Relaxed structures from a DFT study of CH2CH(O)CHC adsorbed on Ir(111)

They can include metastable forms and reference structures, such as a clean host or a free molecule. Learned potentials proposed many of the starting structures, and made any amorphous part.

A slab (C4H4Ir96O), relaxed in rev-vdW-DF2 with the first 64 atoms held:
105
Lattice="10.9144 0 0 -5.4572 9.4522 0 0 0 27.5" pbc="T T F"
Ir 1.364 0.788 6
Ir 4.093 0.788 6
Ir 6.822 0.788 6
Ir 9.55 0.788 6
Ir 0 3.151 6
Ir 2.729 3.151 6
Ir 5.457 3.151 6
Ir 8.186 3.151 6
Ir -1.364 5.514 6
Ir 1.364 5.514 6
Ir 4.093 5.514 6
Ir 6.822 5.514 6
Ir -2.729 7.877 6
Ir 0 7.877 6
Ir 2.729 7.877 6
Ir 5.457 7.877 6
Ir 0 0 8.228
Ir 2.729 0 8.228
Ir 5.457 0 8.228
Ir 8.186 0 8.228
Ir -1.364 2.363 8.228
Ir 1.364 2.363 8.228
Ir 4.093 2.363 8.228
Ir 6.822 2.363 8.228
Ir -2.729 4.726 8.228
Ir 0 4.726 8.228
Ir 2.729 4.726 8.228
Ir 5.457 4.726 8.228
Ir -4.093 7.089 8.228
Ir -1.364 7.089 8.228
Ir 1.364 7.089 8.228
Ir 4.093 7.089 8.228
Ir 0 1.575 10.456
Ir 2.729 1.575 10.456
Ir 5.457 1.575 10.456
Ir 8.186 1.575 10.456
Ir -1.364 3.938 10.456
Ir 1.364 3.938 10.456
Ir 4.093 3.938 10.456
Ir 6.822 3.938 10.456
Ir -2.729 6.301 10.456
Ir 0 6.301 10.456
Ir 2.729 6.301 10.456
Ir 5.457 6.301 10.456
Ir -4.093 8.665 10.456
Ir -1.364 8.665 10.456
Ir 1.364 8.665 10.456
Ir 4.093 8.665 10.456
Ir 1.364 0.788 12.684
Ir 4.093 0.788 12.684
Ir 6.822 0.788 12.684
Ir 9.55 0.788 12.684
Ir 0 3.151 12.684
Ir 2.729 3.151 12.684
Ir 5.457 3.151 12.684
Ir 8.186 3.151 12.684
Ir -1.364 5.514 12.684
Ir 1.364 5.514 12.684
Ir 4.093 5.514 12.684
Ir 6.822 5.514 12.684
Ir -2.729 7.877 12.684
Ir 0 7.877 12.684
Ir 2.729 7.877 12.684
Ir 5.457 7.877 12.684
Ir 8.178 0.012 14.936
Ir 1.363 2.36 14.886
Ir 4.096 2.364 14.89
Ir 6.829 2.362 14.94
Ir 9.525 2.352 14.921
Ir -0.011 4.724 14.894
Ir 2.736 4.727 14.898
Ir 5.474 4.715 14.91
Ir 8.173 4.716 14.922
Ir -4.081 7.081 14.896
Ir -1.354 7.093 14.913
Ir 1.363 7.093 14.884
Ir 4.099 7.082 14.896
Ir -5.453 9.446 14.904
Ir -2.707 9.444 14.907
Ir 0.005 9.444 14.882
Ir 0.029 1.572 17.072
Ir 2.694 1.593 17.065
Ir 5.41 1.631 17.068
Ir 8.254 1.55 17.149
Ir -1.338 3.947 17.073
Ir 1.37 3.933 17.076
Ir 4.073 3.959 17.064
Ir -2.715 6.313 17.088
Ir 0.014 6.256 17.078
Ir 2.733 6.297 17.084
Ir 5.481 6.293 17.083
Ir 4.136 8.622 17.076
Ir -4.067 8.653 17.085
Ir 6.824 3.933 17.234
Ir -1.369 8.649 17.226
Ir 1.431 8.607 17.158
C 5.578 0.026 18.386
O 8.073 1.456 19.112
C 5.622 1.223 19.178
C 6.759 3.481 19.322
C 6.885 1.974 19.644
H 5.821 3.885 19.734
H 4.73 1.47 19.767
H 7.608 4.01 19.781
H 6.969 1.854 20.747

A slab (C4H4Ir96O), relaxed in rev-vdW-DF2 with the first 64 atoms held:
105
Lattice="10.9144 0 0 -5.4572 9.4522 0 0 0 27.5" pbc="T T F"
Ir 1.364 0.788 6
Ir 4.093 0.788 6
Ir 6.822 0.788 6
Ir 9.55 0.788 6
Ir 0 3.151 6
Ir 2.729 3.151 6
Ir 5.457 3.151 6
Ir 8.186 3.151 6
Ir -1.364 5.514 6
Ir 1.364 5.514 6
Ir 4.093 5.514 6
Ir 6.822 5.514 6
Ir -2.729 7.877 6
Ir 0 7.877 6
Ir 2.729 7.877 6
Ir 5.457 7.877 6
Ir 0 0 8.228
Ir 2.729 0 8.228
Ir 5.457 0 8.228
Ir 8.186 0 8.228
Ir -1.364 2.363 8.228
Ir 1.364 2.363 8.228
Ir 4.093 2.363 8.228
Ir 6.822 2.363 8.228
Ir -2.729 4.726 8.228
Ir 0 4.726 8.228
Ir 2.729 4.726 8.228
Ir 5.457 4.726 8.228
Ir -4.093 7.089 8.228
Ir -1.364 7.089 8.228
Ir 1.364 7.089 8.228
Ir 4.093 7.089 8.228
Ir 0 1.575 10.456
Ir 2.729 1.575 10.456
Ir 5.457 1.575 10.456
Ir 8.186 1.575 10.456
Ir -1.364 3.938 10.456
Ir 1.364 3.938 10.456
Ir 4.093 3.938 10.456
Ir 6.822 3.938 10.456
Ir -2.729 6.301 10.456
Ir 0 6.301 10.456
Ir 2.729 6.301 10.456
Ir 5.457 6.301 10.456
Ir -4.093 8.665 10.456
Ir -1.364 8.665 10.456
Ir 1.364 8.665 10.456
Ir 4.093 8.665 10.456
Ir 1.364 0.788 12.684
Ir 4.093 0.788 12.684
Ir 6.822 0.788 12.684
Ir 9.55 0.788 12.684
Ir 0 3.151 12.684
Ir 2.729 3.151 12.684
Ir 5.457 3.151 12.684
Ir 8.186 3.151 12.684
Ir -1.364 5.514 12.684
Ir 1.364 5.514 12.684
Ir 4.093 5.514 12.684
Ir 6.822 5.514 12.684
Ir -2.729 7.877 12.684
Ir 0 7.877 12.684
Ir 2.729 7.877 12.684
Ir 5.457 7.877 12.684
Ir 4.108 2.349 14.93
Ir 1.366 2.363 14.887
Ir 6.811 2.356 14.901
Ir 9.549 2.361 14.89
Ir 0.006 4.732 14.898
Ir 2.759 4.703 14.936
Ir 5.434 4.706 14.948
Ir 8.173 4.729 14.895
Ir -4.082 7.094 14.908
Ir -1.366 7.098 14.89
Ir 1.37 7.084 14.898
Ir 4.104 7.082 14.9
Ir -5.436 9.445 14.909
Ir -2.723 9.439 14.876
Ir -0.006 9.447 14.919
Ir 2.732 9.448 14.9
Ir 2.681 1.631 17.044
Ir -0.039 1.595 17.064
Ir 8.21 1.573 17.072
Ir -1.363 3.938 17.077
Ir 6.857 3.943 17.073
Ir 1.329 3.962 17.065
Ir -2.717 6.263 17.078
Ir -0.002 6.307 17.086
Ir 2.742 6.308 17.084
Ir 5.473 6.322 17.089
Ir 1.402 8.634 17.077
Ir 4.119 8.653 17.086
Ir 5.538 1.549 17.152
Ir 4.099 3.917 17.228
Ir -1.304 8.635 17.171
Ir -4.092 8.66 17.231
C 2.85 0.073 18.399
C 2.832 1.301 19.162
O 3.915 3.503 19.178
C 5.381 1.572 19.254
C 4.034 2.15 19.639
H 5.508 0.555 19.654
H 1.904 1.522 19.702
H 6.178 2.214 19.657
H 3.969 2.24 20.744

A slab (C4H4Ir96O), relaxed in rev-vdW-DF2 with the first 64 atoms held:
105
Lattice="10.9144 0 0 -5.4572 9.4522 0 0 0 27.5" pbc="T T F"
Ir 1.364 0.788 6
Ir 4.093 0.788 6
Ir 6.822 0.788 6
Ir 9.55 0.788 6
Ir 0 3.151 6
Ir 2.729 3.151 6
Ir 5.457 3.151 6
Ir 8.186 3.151 6
Ir -1.364 5.514 6
Ir 1.364 5.514 6
Ir 4.093 5.514 6
Ir 6.822 5.514 6
Ir -2.729 7.877 6
Ir 0 7.877 6
Ir 2.729 7.877 6
Ir 5.457 7.877 6
Ir 0 0 8.228
Ir 2.729 0 8.228
Ir 5.457 0 8.228
Ir 8.186 0 8.228
Ir -1.364 2.363 8.228
Ir 1.364 2.363 8.228
Ir 4.093 2.363 8.228
Ir 6.822 2.363 8.228
Ir -2.729 4.726 8.228
Ir 0 4.726 8.228
Ir 2.729 4.726 8.228
Ir 5.457 4.726 8.228
Ir -4.093 7.089 8.228
Ir -1.364 7.089 8.228
Ir 1.364 7.089 8.228
Ir 4.093 7.089 8.228
Ir 0 1.575 10.456
Ir 2.729 1.575 10.456
Ir 5.457 1.575 10.456
Ir 8.186 1.575 10.456
Ir -1.364 3.938 10.456
Ir 1.364 3.938 10.456
Ir 4.093 3.938 10.456
Ir 6.822 3.938 10.456
Ir -2.729 6.301 10.456
Ir 0 6.301 10.456
Ir 2.729 6.301 10.456
Ir 5.457 6.301 10.456
Ir -4.093 8.665 10.456
Ir -1.364 8.665 10.456
Ir 1.364 8.665 10.456
Ir 4.093 8.665 10.456
Ir 1.364 0.788 12.684
Ir 4.093 0.788 12.684
Ir 6.822 0.788 12.684
Ir 9.55 0.788 12.684
Ir 0 3.151 12.684
Ir 2.729 3.151 12.684
Ir 5.457 3.151 12.684
Ir 8.186 3.151 12.684
Ir -1.364 5.514 12.684
Ir 1.364 5.514 12.684
Ir 4.093 5.514 12.684
Ir 6.822 5.514 12.684
Ir -2.729 7.877 12.684
Ir 0 7.877 12.684
Ir 2.729 7.877 12.684
Ir 5.457 7.877 12.684
Ir 8.196 0.002 14.899
Ir 4.093 2.349 14.892
Ir -1.354 2.369 14.899
Ir 1.363 2.35 14.9
Ir 6.831 2.357 14.893
Ir -2.714 4.72 14.894
Ir 0 4.726 14.903
Ir 2.731 4.724 14.896
Ir 5.467 4.727 14.893
Ir -4.098 7.099 14.913
Ir -1.357 7.092 14.919
Ir 1.365 7.087 14.887
Ir 4.097 7.093 14.897
Ir -5.438 9.447 14.919
Ir -0.005 9.435 14.918
Ir -2.72 9.423 14.955
Ir -0.003 1.589 17.084
Ir 2.733 1.595 17.08
Ir 5.476 1.571 17.068
Ir 8.202 1.584 17.078
Ir 1.421 3.902 17.086
Ir 4.107 3.924 17.079
Ir 6.79 3.899 17.075
Ir -2.817 6.274 17.087
Ir 2.723 6.298 17.078
Ir 5.423 6.283 17.067
Ir -1.341 8.674 17.146
Ir 1.402 8.652 17.067
Ir 4.098 8.661 17.081
Ir -1.346 3.925 17.233
Ir 0.071 6.262 17.169
Ir -4.09 8.638 17.221
C -1.326 5.598 18.427
O -1.339 8.485 19.108
C -2.357 6.237 19.189
C -3.745 8.355 19.316
C -2.379 7.712 19.647
H 6.347 7.745 19.723
H -3.024 5.593 19.777
H -3.784 9.358 19.77
H -2.231 7.732 20.75
